Relaxed structures: FrKI2

Biaxial strain was applied to FrKI2 in the (0001) plane. Positive strain is tensile. Indices refer to the conventional cell of the ordered crystal (R-3m). The atoms and the rest of the lattice relaxed, so that the only stress is the imposed one.

FrKI2 (R-3m), relaxed in r2SCAN (our DFT code):
{"group": "R-3m", "cell": {"a": 5.268, "c": 26.429}, "sites": [["Fr", "3a", 0, 0, 0], ["I", "6c", 0, 0, 0.2396], ["K", "3b", 0, 0, 0.5]]}

FrKI2 (R-3m), relaxed in vdW-DF-cx (VASP):
{"group": "R-3m", "cell": {"a": 5.209, "c": 26.159}, "sites": [["Fr", "3a", 0, 0, 0], ["I", "6c", 0, 0, 0.2404], ["K", "3b", 0, 0, 0.5]]}

FrKI2 (R-3m), relaxed in BEEF-vdW (VASP):
{"group": "R-3m", "cell": {"a": 5.378, "c": 26.887}, "sites": [["Fr", "3a", 0, 0, 0], ["I", "6c", 0, 0, 0.2401], ["K", "3b", 0, 0, 0.5]]}

FrKI2 (R-3m), -3% biaxial strain in the (0001) plane, relaxed in r2SCAN (our DFT code):
{"group": "R-3m", "cell": {"a": 5.109, "c": 27.305}, "sites": [["Fr", "3a", 0, 0, 0], ["I", "6c", 0, 0, 0.2399], ["K", "3b", 0, 0, 0.5]]}

FrKI2 (R-3m), -3% biaxial strain in the (0001) plane, relaxed in PBEsol (our DFT code):
{"group": "R-3m", "cell": {"a": 5.042, "c": 26.751}, "sites": [["Fr", "3a", 0, 0, 0], ["I", "6c", 0, 0, 0.2405], ["K", "3b", 0, 0, 0.5]]}

FrKI2 (R-3m), -3% biaxial strain in the (0001) plane, relaxed in vdW-DF-cx (VASP):
{"group": "R-3m", "cell": {"a": 5.054, "c": 27.057}, "sites": [["Fr", "3a", 0, 0, 0], ["I", "6c", 0, 0, 0.2407], ["K", "3b", 0, 0, 0.5]]}

FrKI2 (R-3m), -3% biaxial strain in the (0001) plane, relaxed in BEEF-vdW (VASP):
{"group": "R-3m", "cell": {"a": 5.216, "c": 27.711}, "sites": [["Fr", "3a", 0, 0, 0], ["I", "6c", 0, 0, 0.2404], ["K", "3b", 0, 0, 0.5]]}

FrKI2 (R-3m), -1.5% biaxial strain in the (0001) plane, relaxed in r2SCAN (our DFT code):
{"group": "R-3m", "cell": {"a": 5.188, "c": 26.876}, "sites": [["Fr", "3a", 0, 0, 0], ["I", "6c", 0, 0, 0.2397], ["K", "3b", 0, 0, 0.5]]}

FrKI2 (R-3m), -1.5% biaxial strain in the (0001) plane, relaxed in PBEsol (our DFT code):
{"group": "R-3m", "cell": {"a": 5.12, "c": 26.308}, "sites": [["Fr", "3a", 0, 0, 0], ["I", "6c", 0, 0, 0.2403], ["K", "3b", 0, 0, 0.5]]}

FrKI2 (R-3m), -1.5% biaxial strain in the (0001) plane, relaxed in vdW-DF-cx (VASP):
{"group": "R-3m", "cell": {"a": 5.132, "c": 26.615}, "sites": [["Fr", "3a", 0, 0, 0], ["I", "6c", 0, 0, 0.2405], ["K", "3b", 0, 0, 0.5]]}

FrKI2 (R-3m), -1.5% biaxial strain in the (0001) plane, relaxed in BEEF-vdW (VASP):
{"group": "R-3m", "cell": {"a": 5.297, "c": 27.303}, "sites": [["Fr", "3a", 0, 0, 0], ["I", "6c", 0, 0, 0.2403], ["K", "3b", 0, 0, 0.5]]}

FrKI2 (R-3m), +1.5% biaxial strain in the (0001) plane, relaxed in r2SCAN (our DFT code):
{"group": "R-3m", "cell": {"a": 5.346, "c": 25.98}, "sites": [["Fr", "3a", 0, 0, 0], ["I", "6c", 0, 0, 0.2395], ["K", "3b", 0, 0, 0.5]]}

FrKI2 (R-3m), +1.5% biaxial strain in the (0001) plane, relaxed in PBEsol (our DFT code):
{"group": "R-3m", "cell": {"a": 5.276, "c": 25.38}, "sites": [["Fr", "3a", 0, 0, 0], ["I", "6c", 0, 0, 0.24], ["K", "3b", 0, 0, 0.5]]}

FrKI2 (R-3m), +1.5% biaxial strain in the (0001) plane, relaxed in vdW-DF-cx (VASP):
{"group": "R-3m", "cell": {"a": 5.288, "c": 25.679}, "sites": [["Fr", "3a", 0, 0, 0], ["I", "6c", 0, 0, 0.2403], ["K", "3b", 0, 0, 0.5]]}

FrKI2 (R-3m), +1.5% biaxial strain in the (0001) plane, relaxed in BEEF-vdW (VASP):
{"group": "R-3m", "cell": {"a": 5.458, "c": 26.457}, "sites": [["Fr", "3a", 0, 0, 0], ["I", "6c", 0, 0, 0.24], ["K", "3b", 0, 0, 0.5]]}

FrKI2 (R-3m), +3% biaxial strain in the (0001) plane, relaxed in r2SCAN (our DFT code):
{"group": "R-3m", "cell": {"a": 5.425, "c": 25.509}, "sites": [["Fr", "3a", 0, 0, 0], ["I", "6c", 0, 0, 0.2394], ["K", "3b", 0, 0, 0.5]]}

FrKI2 (R-3m), +3% biaxial strain in the (0001) plane, relaxed in PBEsol (our DFT code):
{"group": "R-3m", "cell": {"a": 5.354, "c": 24.888}, "sites": [["Fr", "3a", 0, 0, 0], ["I", "6c", 0, 0, 0.2399], ["K", "3b", 0, 0, 0.5]]}

FrKI2 (R-3m), +3% biaxial strain in the (0001) plane, relaxed in vdW-DF-cx (VASP):
{"group": "R-3m", "cell": {"a": 5.367, "c": 25.173}, "sites": [["Fr", "3a", 0, 0, 0], ["I", "6c", 0, 0, 0.2401], ["K", "3b", 0, 0, 0.5]]}

FrKI2 (R-3m), +3% biaxial strain in the (0001) plane, relaxed in BEEF-vdW (VASP):
{"group": "R-3m", "cell": {"a": 5.539, "c": 26.02}, "sites": [["Fr", "3a", 0, 0, 0], ["I", "6c", 0, 0, 0.24], ["K", "3b", 0, 0, 0.5]]}

FrKI2 (R-3m), +3% biaxial strain in the (0001) plane, other dimensions held, relaxed in r2SCAN (our DFT code):
{"group": "R-3m", "cell": {"a": 5.425, "c": 26.434}, "sites": [["Fr", "3a", 0, 0, 0], ["I", "6c", 0, 0, 0.24], ["K", "3b", 0, 0, 0.5]]}

FrKI2 (R-3m), +3% biaxial strain in the (0001) plane, other dimensions held, relaxed in PBEsol (our DFT code):
{"group": "R-3m", "cell": {"a": 5.354, "c": 25.852}, "sites": [["Fr", "3a", 0, 0, 0], ["I", "6c", 0, 0, 0.2407], ["K", "3b", 0, 0, 0.5]]}

FrKI2 (R-3m), +3% biaxial strain in the (0001) plane, other dimensions held, relaxed in vdW-DF-cx (VASP):
{"group": "R-3m", "cell": {"a": 5.367, "c": 26.15}, "sites": [["Fr", "3a", 0, 0, 0], ["I", "6c", 0, 0, 0.2409], ["K", "3b", 0, 0, 0.5]]}

FrKI2 (R-3m), +3% biaxial strain in the (0001) plane, other dimensions held, relaxed in BEEF-vdW (VASP):
{"group": "R-3m", "cell": {"a": 5.539, "c": 26.887}, "sites": [["Fr", "3a", 0, 0, 0], ["I", "6c", 0, 0, 0.2403], ["K", "3b", 0, 0, 0.5]]}
